Relaxed structures: Fm-3m Au(110) on I-42d ZnSiAs2(101)

6 cells of Au(110) on 2 of ZnSiAs2(101), with [1-10] along [010]; the film is strained by −0.7% and −3.8% in the plane and +3.4% along its normal. The learned potential PET-MAD placed the film on the substrate, for up to three pairs of terminations. DFT then relaxed up to 6 Å on each side of the interface, with the rest of the substrate held and the rest of the film rigid, and the same atoms of each slab alone.

The interface (As40Au48Si20Zn20), relaxed in r2SCAN+rVV10:
128
Lattice="5.5918 0 0 0 12.2522 0 0 0 50.4" pbc="T T F"
As 1.811 1.494 6.885
Zn 0.092 0.059 7.401
Zn 0.426 3.081 8.118
As 1.569 5.228 8.288
As 4.024 11.009 8.376
Si 2.779 0.737 8.9
As 1.378 8.838 9.334
Si 0.317 6.821 9.421
As 4.142 2.592 9.578
Si 2.823 4.456 10.146
Si 5.558 10.576 10.165
As 1.399 0.14 10.755
As 4.135 6.328 10.791
Zn 0.024 2.031 11.437
Zn 2.725 8.251 11.37
As 1.479 3.9 12.03
As 4.254 10.025 12.051
Zn 0 5.745 12.662
Zn 2.796 11.871 12.662
As 4.194 1.502 13.347
As 1.398 7.628 13.347
Si 2.796 3.32 13.906
Si 0 9.446 13.906
As 4.123 5.171 14.528
As 1.327 11.297 14.528
Si 0 0.895 15.15
Si 2.796 7.021 15.15
As 1.398 2.713 15.709
As 4.194 8.84 15.709
Zn 0 4.596 16.394
Zn 2.796 10.722 16.394
As 4.264 0.321 17.016
As 1.468 6.447 17.016
Zn 2.796 2.171 17.637
Zn 0 8.297 17.637
As 4.194 4.054 18.322
As 1.398 10.18 18.322
Si 2.796 5.872 18.881
Si 0 11.998 18.881
As 1.327 1.597 19.503
As 4.123 7.723 19.503
Si 0 3.447 20.125
Si 2.796 9.573 20.125
As 1.398 5.266 20.684
As 4.194 11.392 20.684
Zn 2.796 1.022 21.369
Zn 0 7.148 21.369
As 4.264 2.873 21.991
As 1.468 8.999 21.991
Zn 2.796 4.723 22.613
Zn 0 10.849 22.613
As 1.398 0.48 23.298
As 4.194 6.606 23.298
Si 0 2.298 23.857
Si 2.796 8.424 23.857
As 1.327 4.149 24.479
As 4.123 10.275 24.479
Si 0 5.999 25.101
Si 2.796 12.125 25.101
As 4.194 1.691 25.66
As 1.398 7.817 25.66
Zn 2.83 3.607 26.319
Zn 0.011 9.716 26.341
As 4.267 5.462 26.982
As 1.508 11.544 26.991
Zn 0.03 1.129 27.551
Zn 2.799 7.29 27.6
As 1.319 3.086 28.146
As 4.197 9.173 28.261
Si 0.022 4.905 28.852
Si 2.814 10.979 28.903
As 4.12 0.647 29.407
As 1.399 6.708 29.516
Si 2.7 2.473 29.905
Si 5.588 8.537 30.053
As 4.058 4.297 30.546
As 1.211 10.539 30.608
Zn 2.603 6.095 31.618
Au 4.838 1.337 31.701
Au 1.904 1.911 32.019
As 4.423 7.808 31.952
Zn 2.893 9.623 32.107
Au 4.205 3.743 33.03
Au 1.253 4.375 33.133
Au 1.434 11.641 33.138
Au 4.236 11.568 33.336
Au 0.676 7.055 33.466
Au 0.231 1.691 34.383
Au 3.082 5.881 34.433
Au 3.017 1.601 34.584
Au 0.193 9.584 34.571
Au 2.968 9.569 34.697
Au 4.466 3.755 35.842
Au 1.645 3.689 35.937
Au 4.478 7.593 36.038
Au 1.616 11.828 36.026
Au 1.647 7.612 36.091
Au 4.44 11.806 36.122
Au 3.05 1.633 37.498
Au 0.246 1.658 37.458
Au 0.263 5.615 37.485
Au 3.067 5.613 37.501
Au 0.256 9.735 37.509
Au 3.05 9.754 37.558
Au 1.66 3.627 38.998
Au 4.456 3.627 38.998
Au 1.66 7.711 38.998
Au 4.456 7.711 38.998
Au 1.66 11.795 38.998
Au 4.456 11.795 38.998
Au 0.264 1.584 40.482
Au 3.06 1.584 40.482
Au 0.264 5.668 40.482
Au 3.06 5.668 40.482
Au 0.264 9.752 40.482
Au 3.06 9.752 40.482
Au 1.662 3.624 42.082
Au 4.458 3.624 42.082
Au 1.662 7.708 42.082
Au 4.458 7.708 42.082
Au 1.662 11.792 42.082
Au 4.458 11.792 42.082
Au 0.266 1.582 43.44
Au 3.062 1.582 43.44
Au 0.266 5.667 43.44
Au 3.062 5.667 43.44
Au 0.266 9.751 43.44
Au 3.062 9.751 43.44

The strained slab of Fm-3m Au(110) alone (Au48), relaxed in r2SCAN+rVV10:
48
Lattice="5.5918 0 0 0 12.2522 0 0 0 25.6" pbc="T T F"
Au 0.257 1.615 7.119
Au 3.053 1.615 7.119
Au 1.655 3.779 8.238
Au 4.451 3.779 8.238
Au 1.656 11.704 8.239
Au 4.452 11.704 8.239
Au 0.258 5.78 9.561
Au 3.054 5.78 9.561
Au 0.259 9.703 9.562
Au 3.054 9.703 9.562
Au 0.264 1.615 9.884
Au 3.06 1.615 9.885
Au 1.657 7.741 11.012
Au 4.453 7.741 11.012
Au 1.661 3.73 11.221
Au 4.457 3.73 11.222
Au 1.661 11.752 11.222
Au 4.457 11.752 11.222
Au 0.262 5.767 12.624
Au 3.058 5.767 12.624
Au 0.262 9.716 12.624
Au 3.058 9.716 12.624
Au 0.263 1.615 12.695
Au 3.059 1.615 12.695
Au 1.66 3.657 14.147
Au 4.456 3.657 14.147
Au 1.66 7.741 14.147
Au 4.456 7.741 14.147
Au 1.66 11.825 14.147
Au 4.456 11.825 14.147
Au 0.264 1.614 15.631
Au 3.06 1.614 15.631
Au 0.264 5.698 15.631
Au 3.06 5.698 15.631
Au 0.264 9.782 15.631
Au 3.06 9.782 15.631
Au 1.662 3.654 17.232
Au 4.458 3.654 17.232
Au 1.662 7.738 17.232
Au 4.458 7.738 17.232
Au 1.662 11.822 17.232
Au 4.458 11.822 17.232
Au 0.267 1.613 18.589
Au 3.063 1.613 18.589
Au 0.267 5.697 18.589
Au 3.063 5.697 18.589
Au 0.267 9.781 18.589
Au 3.063 9.781 18.589
